Relaxed structures: Pm-3m HoRh(110) on C2/m Ga4GeO8(201)

5 cells of HoRh(110) on 2 of Ga4GeO8(201), with [1-11] along [010]; the film is strained by +3.9% and −0.5% in the plane and −1.7% along its normal. The learned potential PET-MAD placed the film on the substrate, for up to three pairs of terminations. DFT then relaxed up to 6 Å on each side of the interface, with the rest of the substrate held and the rest of the film rigid, and the same atoms of each slab alone.

The interface (48 Ga, 12 Ge, 25 Ho, 96 O and 25 Rh atoms), relaxed in r2SCAN+rVV10:
206
Lattice="-6.0142 0 0 1.5036 -13.8361 0 0 0 44.8" pbc="T T F"
O -4.509 -3.82 7.025
O -1.502 -3.82 7.025
Ga -3.006 -5.007 7.613
Ga 0.001 -5.007 7.613
O -3.007 -9.018 7.716
O 0 -9.018 7.716
O -4.51 -6.259 7.748
O -1.503 -6.259 7.748
O -3.006 -1.435 8.076
O 0.001 -1.435 8.076
O -3.006 -12.579 8.332
O 0.001 -12.579 8.332
Ga -3.008 -10.667 8.524
Ga -0.001 -10.667 8.524
Ge -4.51 -2.723 8.52
Ge -1.503 -2.723 8.52
Ga -4.512 -7.934 8.577
Ga -1.505 -7.934 8.577
Ga -4.51 -13.602 8.904
Ga -1.503 -13.602 8.904
O -3.006 -3.793 9.098
O 0.001 -3.793 9.098
O -4.511 -10.495 9.545
O -1.504 -10.495 9.545
O -3.009 -7.744 9.868
O -0.002 -7.744 9.868
O -4.512 -1.906 10.175
O -1.505 -1.906 10.175
O -4.511 -13.536 10.809
O -1.504 -13.536 10.809
Ga -3.008 -1.808 11.321
Ga -0.001 -1.808 11.321
Ga -4.511 -10.304 11.399
Ga -1.503 -10.304 11.399
O -4.511 -6.158 11.51
O -1.504 -6.158 11.51
Ge -3.008 -7.373 11.675
Ge -0.001 -7.373 11.675
O -3.006 -11.179 11.781
O 0.001 -11.179 11.781
O -4.511 -8.585 11.92
O -1.504 -8.585 11.92
O -3.007 -3.595 12.044
O 0 -3.595 12.044
Ga -3.007 -13.072 12.122
Ga 0 -13.072 12.122
Ga -4.511 -4.554 12.407
Ga -1.504 -4.554 12.407
O -4.511 -1.22 12.547
O -1.504 -1.22 12.547
O -4.511 -12.759 13.286
O -1.504 -12.759 13.286
O -3.007 -7.133 13.521
O 0 -7.133 13.521
O -4.511 -4.835 14.261
O -1.504 -4.835 14.261
Ga -4.511 -1.502 14.4
Ga -1.504 -1.502 14.4
Ga -4.511 -6.86 14.683
Ga -1.504 -6.86 14.683
O -3.007 -2.444 14.816
O 0 -2.444 14.816
O -3.007 -11.246 14.923
O 0 -11.246 14.923
Ge -4.511 -12.478 15.096
Ge -1.504 -12.478 15.096
O -3.007 -13.711 15.269
O 0 -13.711 15.269
O -4.511 -8.676 15.376
O -1.504 -8.676 15.376
Ga -3.007 -4.26 15.509
Ga 0 -4.26 15.509
Ga -3.007 -9.619 15.792
Ga 0 -9.619 15.792
O -3.007 -6.285 15.931
O 0 -6.285 15.931
O -4.511 -3.987 16.671
O -1.504 -3.987 16.671
O -4.511 -12.198 16.906
O -1.504 -12.198 16.906
O -3.007 -9.9 17.646
O 0 -9.9 17.646
Ga -3.007 -6.566 17.785
Ga 0 -6.566 17.785
Ga -3.007 -11.925 18.067
Ga 0 -11.925 18.067
O -4.511 -7.509 18.2
O -1.504 -7.509 18.2
O -3.007 -2.474 18.308
O 0 -2.474 18.308
Ge -4.511 -3.707 18.481
Ge -1.504 -3.707 18.481
O -3.007 -4.939 18.654
O 0 -4.939 18.654
O -3.007 -13.741 18.761
O 0 -13.741 18.761
Ga -4.511 -9.325 18.894
Ga -1.504 -9.325 18.894
Ga -3.007 -0.847 19.176
Ga 0 -0.847 19.176
O -4.511 -11.349 19.316
O -1.504 -11.349 19.316
O -3.007 -9.052 20.055
O 0 -9.052 20.055
O -4.511 -3.426 20.291
O -1.504 -3.426 20.291
O -3.007 -1.129 21.03
O 0 -1.129 21.03
Ga -4.511 -11.631 21.17
Ga -1.504 -11.631 21.17
O -3.011 -12.57 21.542
Ga -3.007 -3.185 21.472
Ga -0.009 -3.174 21.461
O 0.002 -12.564 21.577
O -4.525 -7.537 21.745
O -1.445 -7.521 21.779
Ge -2.982 -8.755 21.89
Ge 0.015 -8.748 21.851
O -1.495 -10.014 22.045
O -4.487 -10.018 22.05
O -2.981 -4.986 22.193
O -0.017 -4.939 22.214
Ga -1.509 -0.555 22.244
Ga -4.53 -0.55 22.194
Ga -4.513 -5.876 22.608
O -4.554 -2.556 22.718
O -1.538 -2.556 22.728
Ga -1.491 -5.902 22.753
O -3.058 -0.231 23.34
O 0.012 -0.309 23.399
O 0.048 -8.783 23.73
O -2.962 -8.415 23.689
O -4.59 -6.221 24.402
O 0.023 -12.311 24.616
O -1.351 -6.227 24.555
Ga -4.665 -2.554 24.584
Ga -1.641 -2.606 24.603
Ga 0.056 -10.489 24.658
O -3.073 -12.313 24.85
Ga -4.407 -8.063 24.861
Ge -1.532 -13.474 25.032
Ga -1.555 -8.148 25.015
O -3.173 -3.521 25.04
Ge 1.465 -13.502 25.111
O -1.598 -0.902 25.344
O -0.132 -3.348 25.358
O -1.497 -10.033 25.487
O -4.521 -0.929 25.513
O -4.509 -9.912 25.655
Ga 0.142 -5.74 25.736
O 0.021 -7.746 26.148
Ga -2.946 -10.954 26.278
O -3.009 -7.787 26.307
O -1.457 -12.971 26.746
Ga -3.43 -4.434 26.755
O 1.391 -13.159 26.894
Ho -4.608 -8.682 27.767
Ho -1.898 -6.681 27.87
Ho -0.35 -3.271 27.915
Ho -4.33 -0.339 27.93
Ho -0.146 -11.826 28.009
Rh -5.114 -5.634 28.123
Rh -1.061 -0.775 28.466
Rh -1.214 -9.216 28.583
Rh -3.253 -2.943 28.56
Rh -3.399 -11.22 28.658
Rh -3.253 -7.331 30.443
Rh -1.496 -12.923 30.545
Ho -4.11 -4.614 30.473
Rh -1.114 -4.639 30.515
Rh -5.154 -1.863 30.544
Ho -4.492 -12.966 30.626
Rh 0.656 -10.166 30.591
Ho -0.191 -7.37 30.554
Ho -2.367 -10.1 30.682
Ho -2.11 -1.828 30.671
Rh -3.424 -11.53 32.896
Ho -0.417 -11.53 32.896
Ho -4.326 -8.763 32.896
Rh -1.319 -8.763 32.896
Rh -5.228 -5.995 32.896
Ho -2.221 -5.995 32.896
Rh -3.123 -3.228 32.896
Ho -0.116 -3.228 32.896
Ho -4.025 -0.461 32.896
Rh -1.018 -0.461 32.896
Ho -4.473 -12.91 35.275
Ho -2.368 -10.143 35.275
Ho -0.263 -7.376 35.275
Ho -4.173 -4.609 35.275
Ho -2.068 -1.841 35.275
Rh -1.468 -12.914 35.359
Rh 0.637 -10.147 35.359
Rh -3.272 -7.379 35.359
Rh -1.167 -4.612 35.359
Rh -5.076 -1.845 35.359
Rh -3.417 -11.531 37.453
Rh -1.312 -8.764 37.453
Rh -5.221 -5.997 37.453
Rh -3.116 -3.23 37.453
Rh -1.011 -0.463 37.453
Ho -0.416 -11.525 37.727
Ho -4.325 -8.758 37.727
Ho -2.22 -5.991 37.727
Ho -0.116 -3.223 37.727
Ho -4.025 -0.456 37.727

The strained slab of Pm-3m HoRh(110) alone (25 Ho and 25 Rh atoms), relaxed in r2SCAN+rVV10:
50
Lattice="-6.0142 0 0 1.5036 -13.8361 0 0 0 23.04" pbc="T T F"
Ho -0.452 -11.518 6.788
Ho -4.361 -8.751 6.788
Ho -2.256 -5.984 6.788
Ho -0.151 -3.217 6.788
Ho -4.061 -0.45 6.788
Rh -3.456 -11.521 7.076
Rh -1.351 -8.754 7.076
Rh -5.26 -5.987 7.076
Rh -3.155 -3.22 7.076
Rh -1.05 -0.452 7.076
Rh -1.504 -12.903 9.138
Rh 0.601 -10.136 9.138
Rh -3.308 -7.369 9.138
Rh -1.203 -4.602 9.138
Rh -5.113 -1.834 9.138
Ho -4.511 -12.903 9.19
Ho -2.406 -10.136 9.19
Ho -0.301 -7.368 9.19
Ho -4.211 -4.601 9.19
Ho -2.106 -1.834 9.19
Rh -3.459 -11.52 11.517
Ho -0.452 -11.52 11.517
Ho -4.361 -8.752 11.517
Rh -1.354 -8.752 11.517
Rh -5.263 -5.985 11.517
Ho -2.256 -5.985 11.517
Rh -3.158 -3.218 11.517
Ho -0.151 -3.218 11.517
Ho -4.06 -0.451 11.517
Rh -1.053 -0.451 11.517
Ho -4.509 -12.9 13.896
Ho -2.404 -10.133 13.896
Ho -0.299 -7.365 13.896
Ho -4.208 -4.598 13.896
Ho -2.103 -1.831 13.896
Rh -1.503 -12.904 13.98
Rh 0.602 -10.136 13.98
Rh -3.307 -7.369 13.98
Rh -1.202 -4.602 13.98
Rh -5.112 -1.835 13.98
Rh -3.452 -11.521 16.075
Rh -1.347 -8.754 16.075
Rh -5.256 -5.987 16.075
Rh -3.151 -3.219 16.075
Rh -1.046 -0.452 16.075
Ho -0.452 -11.515 16.348
Ho -4.361 -8.748 16.348
Ho -2.256 -5.98 16.348
Ho -0.151 -3.213 16.348
Ho -4.06 -0.446 16.348
